Relaxed structures: Fm-3m SrS(100) on P-3m1 Hf2N2S(0001)

3 cells of SrS(100) on 5 of Hf2N2S(0001), with [001] along [1-100]; the film is strained by +2.6% and −1.2% in the plane and +0.0% along its normal. The learned potential PET-MAD placed the film on the substrate, for up to three pairs of terminations. DFT then relaxed up to 6 Å on each side of the interface, with the rest of the substrate held and the rest of the film rigid, and the same atoms of each slab alone.

The interface (40 Hf, 40 N, 38 S and 18 Sr atoms), relaxed in r2SCAN+rVV10:
136
Lattice="0 6.1848 0 -8.927 -3.0924 0 0 0 56" pbc="T T F"
N -5.357 -1.029 7.163
N -7.142 2.063 7.163
N -3.571 2.063 7.163
N -0.001 2.063 7.163
N -1.786 5.155 7.163
Hf -7.142 -2.061 7.696
Hf -5.357 1.032 7.696
Hf -1.786 1.032 7.696
Hf -3.571 4.124 7.696
Hf -0.001 4.124 7.696
S -8.926 -3.09 9.59
S -7.14 0.003 9.59
S -3.57 0.003 9.59
S -5.355 3.095 9.59
S -1.784 3.095 9.59
Hf -5.357 -1.031 11.475
Hf -7.143 2.062 11.475
Hf -3.572 2.062 11.475
Hf -0.001 2.062 11.475
Hf -1.787 5.154 11.475
N -7.142 -2.062 11.925
N -5.356 1.031 11.925
N -1.785 1.031 11.925
N -3.571 4.123 11.925
N 0 4.123 11.925
N -5.356 -1.031 13.645
N -7.142 2.062 13.645
N -3.571 2.062 13.645
N 0 2.062 13.645
N -1.785 5.154 13.645
Hf -7.142 -2.062 14.09
Hf -5.356 1.031 14.09
Hf -1.785 1.031 14.09
Hf -3.571 4.123 14.09
Hf 0 4.123 14.09
S -7.142 0 15.982
S -3.571 0 15.982
S 0 0 15.982
S -5.356 3.092 15.982
S -1.785 3.092 15.982
Hf -5.356 -1.031 17.874
Hf -7.142 2.062 17.874
Hf -3.571 2.062 17.874
Hf 0 2.062 17.874
Hf -1.785 5.154 17.874
N -7.142 -2.062 18.319
N -5.356 1.031 18.319
N -1.785 1.031 18.319
N -3.571 4.123 18.319
N 0 4.123 18.319
N -5.356 -1.031 20.039
N -7.142 2.062 20.039
N -3.571 2.062 20.039
N 0 2.062 20.039
N -1.785 5.154 20.039
Hf -7.142 -2.062 20.484
Hf -5.356 1.031 20.484
Hf -1.785 1.031 20.484
Hf -3.571 4.123 20.484
Hf 0 4.123 20.484
S -7.142 0 22.376
S -3.571 0 22.376
S 0 0 22.376
S -5.356 3.092 22.376
S -1.785 3.092 22.376
Hf -5.356 -1.031 24.268
Hf -7.142 2.062 24.268
Hf -3.571 2.062 24.268
Hf 0 2.062 24.268
Hf -1.785 5.154 24.268
N -7.142 -2.062 24.713
N -5.356 1.031 24.713
N -1.785 1.031 24.713
N -3.571 4.123 24.713
N 0 4.123 24.713
N -8.919 -1.033 26.431
N -5.363 -1.026 26.428
N -7.135 2.067 26.428
N -3.579 2.059 26.43
N -1.786 5.152 26.439
Hf -7.131 -2.056 26.894
Hf -8.907 1.03 26.871
Hf -5.367 1.036 26.894
Hf -1.786 1.027 26.854
Hf -3.591 4.122 26.871
S -1.788 3.066 28.687
S -7.147 0.018 28.823
S -3.642 -0.004 28.756
S -8.858 3.086 28.754
S -5.351 3.111 28.825
Hf -1.787 5.14 30.363
Hf -3.539 2.07 30.517
Hf -0.034 2.068 30.508
N -1.785 0.946 31.019
Hf -5.279 -0.992 31.1
Hf -7.228 2.1 31.1
N -3.438 4.083 31.176
N -0.138 4.078 31.172
N -7.213 -1.94 31.348
N -5.292 1.154 31.351
S -7.641 1.985 33.748
Sr -1.805 4.966 33.711
S -4.887 -1.11 33.75
Sr -7.822 -1.169 33.881
Sr -4.711 1.92 33.889
S -1.805 1.984 34.031
Sr -4.773 -1.146 36.833
Sr -7.764 1.947 36.833
S -1.805 5.04 36.791
S -7.734 -1.149 36.852
S -4.804 1.943 36.856
Sr -1.805 1.945 36.882
Sr -7.757 -1.146 39.843
S -4.781 -1.146 39.843
S -7.757 1.946 39.843
Sr -4.781 1.946 39.843
S -1.806 1.946 39.843
Sr -1.806 5.039 39.843
S -7.757 -1.146 42.855
Sr -4.781 -1.146 42.855
Sr -7.757 1.946 42.855
S -4.781 1.946 42.855
Sr -1.806 1.946 42.855
S -1.806 5.039 42.855
Sr -7.753 -1.142 45.87
S -4.777 -1.145 45.855
S -7.752 1.948 45.855
S -1.801 1.948 45.855
Sr -4.777 1.95 45.87
Sr -1.801 5.043 45.87
S -7.754 -1.145 48.849
Sr -4.779 -1.145 48.803
Sr -7.754 1.947 48.803
S -4.778 1.947 48.849
Sr -1.803 1.947 48.803
S -1.803 5.04 48.849

The strained slab of Fm-3m SrS(100) alone (18 S and 18 Sr atoms), relaxed in r2SCAN+rVV10:
36
Lattice="0 6.1848 0 -8.927 -3.0924 0 0 0 28.8" pbc="T T F"
Sr -7.761 -1.145 6.948
S -4.784 -1.144 6.896
S -7.759 1.948 6.896
S -1.809 1.948 6.897
Sr -4.785 1.951 6.945
Sr -1.809 5.04 6.947
S -7.763 -1.142 9.895
Sr -4.786 -1.143 9.879
Sr -7.761 1.949 9.881
Sr -1.809 1.948 9.879
S -4.784 1.951 9.896
S -1.812 5.042 9.897
Sr -7.762 -1.144 12.898
S -4.786 -1.144 12.898
S -7.762 1.948 12.898
Sr -4.786 1.948 12.898
S -1.81 1.948 12.898
Sr -1.81 5.041 12.898
S -7.762 -1.144 15.91
Sr -4.786 -1.144 15.91
Sr -7.762 1.948 15.91
S -4.786 1.948 15.91
Sr -1.81 1.948 15.91
S -1.81 5.041 15.91
Sr -7.758 -1.14 18.925
S -4.782 -1.143 18.91
S -7.757 1.95 18.91
S -1.806 1.95 18.91
Sr -4.782 1.952 18.925
Sr -1.806 5.045 18.925
S -7.759 -1.143 21.905
Sr -4.784 -1.143 21.858
Sr -7.759 1.949 21.858
S -4.783 1.95 21.905
Sr -1.808 1.949 21.858
S -1.808 5.042 21.905
